Relaxed structures from a DFT study of these cases:
- Ge on Sc's site in Al3Sc (Pm-3m)
- Ge on Al's site in Al3Sc (Pm-3m)

They can include metastable forms and reference structures, such as a clean host or a free molecule. Learned potentials proposed many of the starting structures, and made any amorphous part.

A periodic cell (Al162GeSc53), relaxed in r2SCAN:
216
Lattice="12.2612 0 12.2612 0 12.2612 12.2612 -12.2612 0 12.2612" pbc="T T T"
Al -2.02 0 2.02
Al 2.02 0 2.02
Al 0 2.02 2.019
Sc -4.09 0 4.09
Sc 0 0 4.114
Sc 4.09 0 4.09
Al -2.038 2.038 4.083
Al 2.038 2.038 4.083
Sc 0 4.09 4.09
Al -6.131 0 6.131
Al -2.047 0 6.131
Al 2.047 0 6.131
Al 6.131 0 6.131
Al -4.087 2.045 6.131
Al 0 2.047 6.132
Al 4.087 2.045 6.131
Al -2.045 4.087 6.131
Al 2.045 4.087 6.131
Al 0 6.131 6.131
Sc -8.172 0 8.172
Sc -4.087 0 8.174
Sc 0 0 8.17
Sc 4.087 0 8.174
Sc 8.172 0 8.172
Al -6.13 2.045 8.174
Al -2.044 2.044 8.175
Al 2.044 2.044 8.175
Al 6.13 2.045 8.174
Sc -4.088 4.088 8.173
Sc 0 4.087 8.174
Sc 4.088 4.088 8.173
Al -2.045 6.13 8.174
Al 2.045 6.13 8.174
Sc 0 8.171 8.171
Al -10.241 0 10.241
Al -6.13 0 10.214
Al -2.044 0 10.218
Al 2.044 0 10.218
Al 6.13 0 10.214
Al 10.241 0 10.241
Al -8.178 2.038 10.224
Al -4.086 2.044 10.217
Al 0 2.044 10.218
Al 4.086 2.044 10.217
Al 8.178 2.038 10.224
Al -6.13 4.087 10.217
Al -2.044 4.086 10.217
Al 2.044 4.086 10.217
Al 6.13 4.087 10.217
Al -4.087 6.13 10.217
Al 0 6.13 10.214
Al 4.087 6.13 10.217
Al -2.038 8.178 10.223
Al 2.038 8.178 10.223
Al 0 10.241 10.24
Sc -8.147 0 12.261
Sc -4.091 0 12.261
Sc 0 0 12.261
Sc 4.091 0 12.261
Sc 8.147 0 12.261
Al -10.242 2.02 12.261
Al -6.13 2.047 12.261
Al -2.044 2.044 12.261
Al 2.044 2.044 12.261
Al 6.13 2.047 12.261
Al 10.242 2.02 12.261
Sc -8.171 4.09 12.261
Sc -4.087 4.087 12.261
Sc 0 4.091 12.261
Sc 4.087 4.087 12.261
Sc 8.171 4.09 12.261
Al -6.131 6.131 12.261
Al -2.047 6.13 12.261
Al 2.047 6.13 12.261
Al 6.131 6.131 12.261
Sc 0 8.147 12.261
Sc -4.09 8.171 12.261
Sc 4.09 8.171 12.261
Al -2.021 10.241 12.261
Al 2.021 10.241 12.261
Ge 0 12.253 12.261
Al -6.13 0 14.308
Al -2.044 0 14.305
Al 2.044 0 14.305
Al 6.13 0 14.308
Al -8.178 2.038 14.299
Al -4.086 2.044 14.305
Al 0 2.044 14.305
Al 4.086 2.044 14.305
Al 8.178 2.038 14.299
Al -6.13 4.087 14.306
Al -2.044 4.086 14.305
Al 2.044 4.086 14.305
Al 6.13 4.087 14.306
Al -8.174 6.131 14.306
Al -4.087 6.13 14.306
Al 0 6.13 14.308
Al 4.087 6.13 14.306
Al 8.174 6.131 14.306
Al -6.131 8.174 14.306
Al -2.038 8.178 14.299
Al 2.038 8.178 14.299
Al 6.131 8.174 14.306
Al 0 10.241 14.282
Sc -4.087 0 16.349
Sc 4.087 0 16.349
Al -6.13 2.045 16.348
Al -2.044 2.044 16.348
Al 2.044 2.044 16.348
Al 6.13 2.045 16.348
Sc -8.18 4.081 16.342
Sc -4.088 4.088 16.349
Sc 0 4.087 16.349
Sc 4.088 4.088 16.349
Sc 8.18 4.081 16.342
Al -10.217 6.131 16.348
Al -6.131 6.131 16.346
Al -2.045 6.13 16.348
Al 2.045 6.13 16.348
Al 6.131 6.131 16.346
Al 10.217 6.131 16.348
Sc -8.173 8.173 16.349
Sc -4.081 8.18 16.342
Sc 4.081 8.18 16.342
Sc 8.173 8.173 16.349
Al -6.131 10.217 16.348
Al -2.038 10.224 16.345
Al 2.038 10.224 16.345
Al 6.131 10.217 16.348
Sc 0 0 16.352
Sc 0 8.171 16.351
Al -2.047 0 18.391
Al 2.047 0 18.391
Al -4.087 2.045 18.391
Al 0 2.047 18.391
Al 4.087 2.045 18.391
Al -6.131 4.085 18.392
Al -2.045 4.087 18.391
Al 2.045 4.087 18.391
Al 6.131 4.085 18.392
Al -8.176 6.131 18.392
Al -4.085 6.131 18.392
Al 0 6.131 18.392
Al 4.085 6.131 18.392
Al 8.176 6.131 18.392
Al -10.217 8.174 18.391
Al -6.131 8.176 18.392
Al -2.045 8.174 18.393
Al 2.045 8.174 18.393
Al 6.131 8.176 18.392
Al 10.217 8.174 18.391
Al -8.174 10.217 18.391
Al -4.087 10.217 18.392
Al 0 10.214 18.393
Al 4.087 10.217 18.392
Al 8.174 10.217 18.391
Sc 0 0 20.408
Al -2.038 2.038 20.439
Al 2.038 2.038 20.439
Sc -4.081 4.081 20.442
Sc 0 4.09 20.433
Sc 4.081 4.081 20.442
Al -6.131 6.131 20.437
Al -2.045 6.131 20.435
Al 2.045 6.131 20.435
Al 6.131 6.131 20.437
Sc -8.18 8.18 20.442
Sc -4.088 8.173 20.435
Sc 0 8.174 20.435
Sc 4.088 8.173 20.435
Sc 8.18 8.18 20.442
Al -6.13 10.217 20.435
Al -2.044 10.217 20.436
Al 2.044 10.217 20.436
Al 6.13 10.217 20.435
Al 0 2.02 22.503
Al -2.038 4.083 22.485
Al 2.038 4.083 22.485
Al -4.087 6.131 22.478
Al 0 6.131 22.476
Al 4.087 6.131 22.478
Al -6.13 8.174 22.478
Al -2.044 8.175 22.478
Al 2.044 8.175 22.478
Al 6.13 8.174 22.478
Al -8.178 10.224 22.485
Al -4.086 10.217 22.478
Al 0 10.218 22.479
Al 4.086 10.217 22.478
Al 8.178 10.224 22.485
Sc 0 4.114 24.522
Al -2.047 6.131 24.522
Al 2.047 6.131 24.522
Sc -4.087 8.174 24.522
Sc 0 8.17 24.522
Sc 4.087 8.174 24.522
Al -6.13 10.214 24.522
Al -2.044 10.218 24.522
Al 2.044 10.218 24.522
Al 6.13 10.214 24.522
Al -2.038 4.083 26.56
Al 2.038 4.083 26.56
Al 0 6.131 26.569
Al -2.044 8.175 26.567
Al 2.044 8.175 26.567
Al -8.178 10.224 26.56
Al -4.086 10.217 26.567
Al 0 10.218 26.566
Al 4.086 10.217 26.567
Al 8.178 10.224 26.56
Sc 0 8.174 28.61
Al -2.044 10.217 28.609
Al 2.044 10.217 28.609
Al 0 10.214 30.652
Al -2.038 10.224 32.7
Al 2.038 10.224 32.7

A periodic cell (Al161GeSc54), relaxed in r2SCAN:
216
Lattice="12.2612 0 12.2612 0 12.2612 12.2612 -12.2612 0 12.2612" pbc="T T T"
Sc 0 0.037 0.037
Ge 0 2.044 2.044
Sc 0 0.037 4.051
Sc 0 4.051 4.051
Al -6.131 -0.001 6.132
Al 6.131 -0.001 6.132
Al -4.091 2.044 6.134
Al 0 2.044 6.125
Al 4.091 2.044 6.134
Al -2.041 4.088 6.127
Al 2.041 4.088 6.127
Al 0 6.122 6.122
Sc -8.174 0 8.174
Sc -4.087 0 8.174
Sc 0 0.001 8.172
Sc 4.087 0 8.174
Sc 8.174 0 8.174
Al -6.131 2.044 8.174
Al -2.044 2.044 8.169
Al 2.044 2.044 8.169
Al 6.131 2.044 8.174
Sc -4.087 4.088 8.174
Sc 0 4.086 8.172
Sc 4.087 4.088 8.174
Al -2.042 6.13 8.172
Al 2.042 6.13 8.172
Sc 0 8.174 8.174
Al -6.13 -0.001 10.217
Al -2.044 0 10.217
Al 2.044 0 10.217
Al 6.13 -0.001 10.217
Al -8.17 2.044 10.215
Al -4.086 2.044 10.217
Al 0 2.044 10.216
Al 4.086 2.044 10.217
Al 8.17 2.044 10.215
Al -6.13 4.088 10.217
Al -2.044 4.087 10.217
Al 2.044 4.087 10.217
Al 6.13 4.088 10.217
Al -4.086 6.131 10.217
Al 0 6.132 10.217
Al 4.086 6.131 10.217
Al -2.042 8.176 10.219
Al 2.042 8.176 10.219
Al 0 10.227 10.227
Al -10.183 2.044 12.239
Al 10.183 2.044 12.239
Sc -4.087 0 12.261
Sc 0 0 12.261
Sc 4.087 0 12.261
Al -6.128 2.044 12.26
Al -2.044 2.044 12.261
Al 2.044 2.044 12.261
Al 6.128 2.044 12.26
Sc -8.17 4.089 12.26
Sc -4.087 4.087 12.261
Sc 0 4.087 12.261
Sc 4.087 4.087 12.261
Sc 8.17 4.089 12.26
Al -6.13 6.132 12.26
Al -2.044 6.131 12.261
Al 2.044 6.131 12.261
Al 6.13 6.132 12.26
Sc -4.087 8.174 12.261
Sc 0 8.176 12.262
Sc 4.087 8.174 12.261
Al -2.041 10.221 12.26
Al 2.041 10.221 12.26
Al -6.128 -0.001 14.305
Al -2.044 0 14.305
Al 2.044 0 14.305
Al 6.128 -0.001 14.305
Al -8.174 2.044 14.305
Al -4.085 2.044 14.305
Al 0 2.044 14.305
Al 4.085 2.044 14.305
Al 8.174 2.044 14.305
Al -10.183 4.109 14.305
Al -6.128 4.088 14.305
Al -2.044 4.088 14.305
Al 2.044 4.088 14.305
Al 6.128 4.088 14.305
Al 10.183 4.109 14.305
Al -8.17 6.134 14.305
Al -4.086 6.131 14.305
Al 0 6.133 14.305
Al 4.086 6.131 14.305
Al 8.17 6.134 14.305
Al -6.131 8.174 14.305
Al -2.044 8.179 14.305
Al 2.044 8.179 14.305
Al 6.131 8.174 14.305
Al -4.091 10.215 14.305
Al 0 10.223 14.305
Al 4.091 10.215 14.305
Sc -4.087 0 16.349
Sc 0 0 16.349
Sc 4.087 0 16.349
Al -6.128 2.044 16.349
Al -2.044 2.044 16.349
Al 2.044 2.044 16.349
Al 6.128 2.044 16.349
Sc -8.17 4.089 16.35
Sc -4.087 4.087 16.349
Sc 0 4.087 16.349
Sc 4.087 4.087 16.349
Sc 8.17 4.089 16.35
Al -10.22 6.127 16.35
Al -6.13 6.132 16.349
Al -2.044 6.131 16.348
Al 2.044 6.131 16.348
Al 6.13 6.132 16.349
Al 10.22 6.127 16.35
Sc -8.174 8.174 16.349
Sc -4.087 8.174 16.349
Sc 0 8.176 16.348
Sc 4.087 8.174 16.349
Sc 8.174 8.174 16.349
Al -6.131 10.217 16.349
Al -2.041 10.221 16.35
Al 2.041 10.221 16.35
Al 6.131 10.217 16.349
Sc -4.091 12.26 16.35
Sc 4.091 12.26 16.35
Al -10.183 2.044 16.37
Al 10.183 2.044 16.37
Al -2.044 0 18.393
Al 2.044 0 18.393
Al -4.086 2.044 18.392
Al 0 2.044 18.394
Al 4.086 2.044 18.392
Al -6.13 4.088 18.393
Al -2.044 4.087 18.393
Al 2.044 4.087 18.393
Al 6.13 4.088 18.393
Al -8.175 6.131 18.392
Al -4.086 6.131 18.392
Al 0 6.132 18.393
Al 4.086 6.131 18.392
Al 8.175 6.131 18.392
Al -10.219 8.172 18.391
Al -6.131 8.174 18.393
Al -2.042 8.176 18.391
Al 2.042 8.176 18.391
Al 6.131 8.174 18.393
Al 10.219 8.172 18.391
Al -8.175 10.217 18.392
Al -4.086 10.218 18.392
Al 0 10.227 18.383
Al 4.086 10.218 18.392
Al 8.175 10.217 18.392
Al -2.041 12.26 18.389
Al 2.041 12.26 18.389
Sc 0 0.001 20.437
Al -2.044 2.044 20.44
Al 2.044 2.044 20.44
Sc -4.087 4.088 20.435
Sc 0 4.086 20.437
Sc 4.087 4.088 20.435
Al -6.131 6.131 20.435
Al -2.042 6.13 20.438
Al 2.042 6.13 20.438
Al 6.131 6.131 20.435
Sc -8.177 8.174 20.435
Sc -4.085 8.174 20.435
Sc 0 8.174 20.435
Sc 4.085 8.174 20.435
Sc 8.177 8.174 20.435
Al -10.219 10.219 20.438
Al -6.131 10.217 20.435
Al -2.042 10.219 20.433
Al 2.042 10.219 20.433
Al 6.131 10.217 20.435
Al 10.219 10.219 20.438
Al 0 2.044 22.484
Al -2.041 4.088 22.482
Al 2.041 4.088 22.482
Al -4.086 6.131 22.479
Al 0 6.122 22.488
Al 4.086 6.131 22.479
Al -6.131 8.174 22.478
Al -2.042 8.172 22.48
Al 2.042 8.172 22.48
Al 6.131 8.174 22.478
Al -8.175 10.218 22.479
Al -4.086 10.217 22.478
Al 0 10.217 22.478
Al 4.086 10.217 22.478
Al 8.175 10.218 22.479
Al -10.22 12.26 22.482
Al 10.22 12.26 22.482
Al -2.041 6.127 24.521
Al 2.041 6.127 24.521
Sc -4.087 8.174 24.522
Sc 0 8.172 24.523
Sc 4.087 8.174 24.522
Al -6.13 10.217 24.522
Al -2.044 10.217 24.522
Al 2.044 10.217 24.522
Al 6.13 10.217 24.522
Sc -8.17 12.26 24.521
Sc 8.17 12.26 24.521
Sc 0 4.051 24.559
Al 0 6.125 26.566
Al -2.044 8.169 26.566
Al 2.044 8.169 26.566
Al -4.086 10.217 26.566
Al 0 10.216 26.566
Al 4.086 10.217 26.566
Al -10.183 12.239 26.566
Al 10.183 12.239 26.566
Sc 0 8.172 28.609
Al -2.044 10.217 28.61
Al 2.044 10.217 28.61
Al 0 10.217 30.654
